Relaxed crystal structures

CoBeSi2P4 (I-4), relaxed in r2SCAN:
{"group": "I-4", "cell": {"a": 5.198, "c": 10.301}, "sites": [["Be", "2a", 0, 0, 0], ["Co", "2c", 0, 0.5, 0.25], ["Si", "2b", 0, 0, 0.5], ["Si", "2d", 0, 0.5, 0.75], ["P", "8g", 0.243, 0.245, 0.8779]]}

CoBeGe2P4 (I-4), relaxed in r2SCAN:
{"group": "I-4", "cell": {"a": 5.265, "c": 10.506}, "sites": [["Be", "2a", 0, 0, 0], ["Co", "2c", 0, 0.5, 0.25], ["Ge", "2b", 0, 0, 0.5], ["Ge", "2d", 0, 0.5, 0.75], ["P", "8g", 0.2431, 0.2316, 0.8777]]}
